Relaxed structures from a DFT study of C at the (11-24)[1-100] symmetric tilt grain boundary in hcp Ru

They can include metastable forms and reference structures, such as a clean host or a free molecule. Learned potentials proposed many of the starting structures, and made any amorphous part.

A slab (1 C and 120 Ru atoms, net moment 5.9 μB), relaxed in r2SCAN with the first 20 atoms held:
121
Lattice="4.6836 -6.8859 0 4.6836 6.8859 0 0 0 37.31" pbc="T T F"
Ru 4.282 -0.715 16.455
Ru 2.748 2.728 16.455
Ru 7.431 2.728 16.455
Ru 4.282 6.171 16.455
Ru 5.079 -5.176 17.073
Ru 1.951 -1.733 17.073
Ru 6.635 -1.733 17.073
Ru 5.079 1.71 17.073
Ru 4.288 -2.728 18.237
Ru 2.741 0.715 18.237
Ru 7.425 0.715 18.237
Ru 4.289 4.158 18.237
Ru 5.077 -5.18 19.399
Ru 1.953 -1.737 19.399
Ru 6.638 -1.737 19.399
Ru 5.076 1.706 19.399
Ru 4.279 -0.718 20.015
Ru 2.751 2.725 20.015
Ru 7.434 2.725 20.015
Ru 4.279 6.168 20.015
C 3.638 0.025 6.029
Ru 4.246 -1.75 6.408
Ru 2.775 1.714 6.453
Ru 7.433 1.726 6.496
Ru 4.258 5.169 6.488
Ru 6.643 -2.707 7.241
Ru 5.125 0.689 7.235
Ru 5.04 -6.209 7.28
Ru 1.96 -2.787 7.269
Ru 4.312 -3.821 8.005
Ru 2.671 -0.377 8.004
Ru 7.406 -0.353 8.004
Ru 4.307 3.091 7.99
Ru 5.078 -1.444 8.843
Ru 1.933 2.015 8.851
Ru 6.641 2.029 8.882
Ru 5.095 5.445 8.856
Ru 4.293 -5.949 9.713
Ru 2.737 -2.504 9.699
Ru 7.41 -2.508 9.686
Ru 4.297 0.94 9.709
Ru 5.079 -3.573 10.537
Ru 1.961 -0.134 10.541
Ru 6.633 -0.134 10.546
Ru 5.068 3.308 10.54
Ru 4.299 -1.19 11.36
Ru 7.417 2.25 11.374
Ru 2.732 2.254 11.359
Ru 4.293 5.696 11.359
Ru 5.089 -5.691 12.216
Ru 1.942 -2.246 12.213
Ru 6.63 -2.246 12.216
Ru 5.083 1.195 12.217
Ru 4.301 -3.312 13.052
Ru 2.729 0.132 13.053
Ru 7.41 0.133 13.052
Ru 4.3 3.573 13.054
Ru 5.074 -0.921 13.896
Ru 1.955 2.523 13.898
Ru 6.636 2.52 13.898
Ru 5.075 5.963 13.898
Ru 4.259 -5.429 14.677
Ru 2.77 -1.985 14.676
Ru 7.454 -1.985 14.678
Ru 4.259 1.459 14.678
Ru 5.048 -3.057 15.611
Ru 1.982 0.387 15.611
Ru 6.665 0.386 15.612
Ru 5.048 3.831 15.613
Ru 5.046 -3.054 20.855
Ru 1.984 0.389 20.855
Ru 6.668 0.388 20.855
Ru 5.046 3.832 20.855
Ru 4.259 -5.437 21.796
Ru 2.771 -1.994 21.796
Ru 7.455 -1.994 21.796
Ru 4.259 1.449 21.796
Ru 5.075 -0.932 22.577
Ru 1.956 2.511 22.577
Ru 6.64 2.511 22.577
Ru 5.075 5.954 22.577
Ru 4.304 -3.317 23.426
Ru 2.726 0.126 23.426
Ru 7.41 0.126 23.426
Ru 4.304 3.569 23.426
Ru 5.084 -5.683 24.243
Ru 1.946 -2.24 24.243
Ru 6.63 -2.24 24.243
Ru 5.084 1.203 24.243
Ru 4.294 -1.198 25.111
Ru 2.736 2.245 25.111
Ru 7.419 2.245 25.11
Ru 4.294 5.688 25.111
Ru 5.077 -3.579 25.938
Ru 1.952 -0.136 25.938
Ru 6.636 -0.136 25.938
Ru 5.077 3.307 25.938
Ru 4.3 -5.955 26.77
Ru 2.729 -2.512 26.77
Ru 7.413 -2.512 26.77
Ru 4.3 0.931 26.77
Ru 5.08 -1.442 27.603
Ru 1.95 2.002 27.603
Ru 6.633 2.001 27.603
Ru 5.08 5.444 27.603
Ru 4.287 -3.831 28.451
Ru 2.743 -0.389 28.452
Ru 7.426 -0.389 28.452
Ru 4.287 3.055 28.451
Ru 5.058 -6.191 29.32
Ru 1.971 -2.748 29.319
Ru 6.654 -2.748 29.319
Ru 5.058 0.694 29.32
Ru 4.313 -1.701 30.047
Ru 2.717 1.741 30.047
Ru 7.4 1.742 30.047
Ru 4.313 5.185 30.047
Ru 5.083 -4.108 30.817
Ru 1.948 -0.664 30.817
Ru 6.632 -0.664 30.817
Ru 5.083 2.778 30.817

A slab (1 C and 119 Ru atoms, net moment 6.4 μB), relaxed in r2SCAN with the first 20 atoms held:
120
Lattice="4.6836 -6.8859 0 4.6836 6.8859 0 0 0 37.31" pbc="T T F"
Ru 4.282 -0.715 16.455
Ru 2.748 2.728 16.455
Ru 7.431 2.728 16.455
Ru 4.282 6.171 16.455
Ru 5.079 -5.176 17.073
Ru 1.951 -1.733 17.073
Ru 6.635 -1.733 17.073
Ru 5.079 1.71 17.073
Ru 4.288 -2.728 18.237
Ru 2.741 0.715 18.237
Ru 7.425 0.715 18.237
Ru 4.289 4.158 18.237
Ru 5.077 -5.18 19.399
Ru 1.953 -1.737 19.399
Ru 6.638 -1.737 19.399
Ru 5.076 1.706 19.399
Ru 4.279 -0.718 20.015
Ru 2.751 2.725 20.015
Ru 7.434 2.725 20.015
Ru 4.279 6.168 20.015
Ru 4.287 -1.723 6.493
Ru 2.744 1.719 6.493
Ru 7.427 1.72 6.493
Ru 4.287 5.163 6.493
Ru 5.059 -6.206 7.266
Ru 1.97 -2.763 7.266
Ru 6.654 -2.763 7.266
Ru 5.059 0.68 7.266
Ru 4.314 -3.808 7.983
Ru 2.715 -0.365 7.982
Ru 7.399 -0.365 7.982
Ru 4.314 3.078 7.983
Ru 5.087 -1.439 8.863
Ru 1.944 2.004 8.863
Ru 6.628 2.004 8.863
Ru 5.087 5.447 8.863
Ru 4.294 -5.951 9.701
Ru 2.736 -2.508 9.701
Ru 7.42 -2.508 9.701
Ru 4.294 0.935 9.701
Ru 5.073 -3.574 10.541
Ru 1.957 -0.13 10.541
Ru 6.641 -0.13 10.541
Ru 5.073 3.312 10.541
Ru 4.295 -1.192 11.364
Ru 2.735 2.251 11.364
Ru 7.418 2.251 11.364
Ru 4.295 5.694 11.364
Ru 5.086 -5.692 12.215
Ru 1.944 -2.248 12.215
Ru 6.628 -2.248 12.215
Ru 5.086 1.194 12.215
Ru 4.302 -3.312 13.053
Ru 2.728 0.131 13.053
Ru 7.412 0.131 13.053
Ru 4.302 3.574 13.053
Ru 5.075 -0.923 13.898
Ru 1.955 2.52 13.898
Ru 6.639 2.52 13.898
Ru 5.075 5.963 13.898
Ru 4.259 -5.43 14.676
Ru 2.771 -1.987 14.676
Ru 7.455 -1.987 14.677
Ru 4.259 1.456 14.676
Ru 5.048 -3.057 15.612
Ru 1.982 0.387 15.612
Ru 6.665 0.386 15.612
Ru 5.048 3.83 15.612
Ru 1.985 0.391 20.849
Ru 5.046 -3.054 20.856
Ru 6.668 0.388 20.855
Ru 5.045 3.832 20.854
Ru 4.26 -5.438 21.795
Ru 2.773 -1.995 21.798
Ru 7.455 -1.994 21.797
Ru 4.259 1.449 21.795
Ru 5.075 -0.931 22.576
Ru 1.957 2.511 22.577
Ru 6.64 2.51 22.577
Ru 5.076 5.952 22.576
Ru 4.304 -3.321 23.429
Ru 2.729 0.122 23.432
Ru 7.409 0.127 23.426
Ru 4.302 3.564 23.426
Ru 5.085 -5.684 24.239
Ru 1.946 -2.241 24.242
Ru 6.633 -2.237 24.245
Ru 5.085 1.205 24.239
Ru 4.3 -1.199 25.118
Ru 2.739 2.243 25.112
Ru 7.418 2.246 25.108
Ru 4.292 5.689 25.108
Ru 5.078 -3.576 25.927
Ru 1.957 -0.132 25.933
Ru 6.628 -0.135 25.945
Ru 5.074 3.303 25.93
Ru 4.303 -5.959 26.763
Ru 2.733 -2.51 26.772
Ru 7.415 -2.504 26.788
Ru 4.305 0.917 26.775
Ru 5.075 -1.469 27.614
Ru 1.958 2.032 27.623
Ru 6.633 2.018 27.602
Ru 5.085 5.448 27.578
Ru 4.285 -3.865 28.44
Ru 7.435 -0.402 28.45
Ru 2.733 -0.389 28.451
Ru 4.293 3.06 28.451
Ru 5.099 -6.194 29.285
Ru 6.651 -2.777 29.323
Ru 1.947 -2.731 29.327
Ru 5.008 0.664 29.307
Ru 4.25 -1.803 30.049
Ru 4.374 5.173 30.007
Ru 2.739 1.741 30.086
Ru 7.426 1.802 30.15
C 6.613 0.037 30.178
Ru 5.079 -4.155 30.808
Ru 1.977 -0.637 30.827
Ru 5.005 2.835 30.844

A slab (120 Ru atoms, net moment 7.8 μB), relaxed in r2SCAN with the first 20 atoms held:
120
Lattice="4.6836 -6.8859 0 4.6836 6.8859 0 0 0 37.31" pbc="T T F"
Ru 4.282 -0.715 16.455
Ru 2.748 2.728 16.455
Ru 7.431 2.728 16.455
Ru 4.282 6.171 16.455
Ru 5.079 -5.176 17.073
Ru 1.951 -1.733 17.073
Ru 6.635 -1.733 17.073
Ru 5.079 1.71 17.073
Ru 4.288 -2.728 18.237
Ru 2.741 0.715 18.237
Ru 7.425 0.715 18.237
Ru 4.289 4.158 18.237
Ru 5.077 -5.18 19.399
Ru 1.953 -1.737 19.399
Ru 6.638 -1.737 19.399
Ru 5.076 1.706 19.399
Ru 4.279 -0.718 20.015
Ru 2.751 2.725 20.015
Ru 7.434 2.725 20.015
Ru 4.279 6.168 20.015
Ru 4.287 -1.723 6.493
Ru 2.744 1.72 6.493
Ru 7.427 1.72 6.493
Ru 4.287 5.163 6.493
Ru 5.06 -6.206 7.266
Ru 1.97 -2.763 7.266
Ru 6.654 -2.763 7.266
Ru 5.059 0.68 7.266
Ru 4.314 -3.807 7.983
Ru 2.715 -0.365 7.982
Ru 7.399 -0.365 7.982
Ru 4.314 3.079 7.983
Ru 5.087 -1.439 8.863
Ru 1.944 2.005 8.863
Ru 6.628 2.005 8.863
Ru 5.087 5.447 8.863
Ru 4.294 -5.95 9.701
Ru 2.736 -2.508 9.701
Ru 7.42 -2.508 9.701
Ru 4.294 0.935 9.701
Ru 5.073 -3.574 10.542
Ru 1.957 -0.13 10.541
Ru 6.641 -0.13 10.541
Ru 5.073 3.312 10.542
Ru 4.295 -1.192 11.364
Ru 2.735 2.251 11.364
Ru 7.418 2.251 11.364
Ru 4.295 5.694 11.364
Ru 5.087 -5.691 12.215
Ru 1.944 -2.248 12.215
Ru 6.628 -2.248 12.215
Ru 5.087 1.194 12.215
Ru 4.302 -3.312 13.053
Ru 2.728 0.131 13.053
Ru 7.412 0.131 13.053
Ru 4.302 3.574 13.053
Ru 5.075 -0.923 13.898
Ru 1.955 2.52 13.898
Ru 6.639 2.52 13.898
Ru 5.075 5.963 13.898
Ru 4.259 -5.429 14.676
Ru 2.771 -1.987 14.677
Ru 7.455 -1.987 14.677
Ru 4.259 1.457 14.676
Ru 5.048 -3.056 15.612
Ru 1.982 0.387 15.612
Ru 6.666 0.386 15.612
Ru 5.048 3.83 15.612
Ru 5.046 -3.054 20.855
Ru 1.984 0.389 20.855
Ru 6.667 0.389 20.855
Ru 5.046 3.832 20.855
Ru 4.259 -5.436 21.796
Ru 2.771 -1.993 21.796
Ru 7.455 -1.993 21.796
Ru 4.259 1.45 21.796
Ru 5.075 -0.932 22.577
Ru 1.956 2.512 22.577
Ru 6.639 2.512 22.577
Ru 5.075 5.954 22.576
Ru 4.304 -3.316 23.426
Ru 2.726 0.127 23.426
Ru 7.41 0.127 23.426
Ru 4.304 3.57 23.426
Ru 5.084 -5.682 24.243
Ru 1.946 -2.239 24.243
Ru 6.63 -2.239 24.243
Ru 5.084 1.203 24.243
Ru 4.294 -1.197 25.11
Ru 2.736 2.245 25.11
Ru 7.42 2.245 25.111
Ru 4.294 5.689 25.11
Ru 5.078 -3.579 25.938
Ru 1.952 -0.136 25.938
Ru 6.636 -0.136 25.938
Ru 5.077 3.307 25.938
Ru 4.301 -5.954 26.77
Ru 2.73 -2.512 26.77
Ru 7.413 -2.512 26.77
Ru 4.3 0.932 26.77
Ru 5.08 -1.441 27.603
Ru 1.95 2.002 27.603
Ru 6.633 2.002 27.603
Ru 5.08 5.444 27.604
Ru 4.288 -3.83 28.451
Ru 2.743 -0.389 28.451
Ru 7.427 -0.389 28.451
Ru 4.288 3.056 28.453
Ru 5.058 -6.191 29.321
Ru 1.97 -2.747 29.32
Ru 6.655 -2.746 29.319
Ru 5.058 0.695 29.32
Ru 4.312 -1.7 30.047
Ru 2.716 1.742 30.046
Ru 7.401 1.741 30.046
Ru 4.313 5.187 30.048
Ru 5.084 -4.107 30.816
Ru 1.949 -0.662 30.816
Ru 6.631 -0.663 30.817
Ru 5.086 2.777 30.817
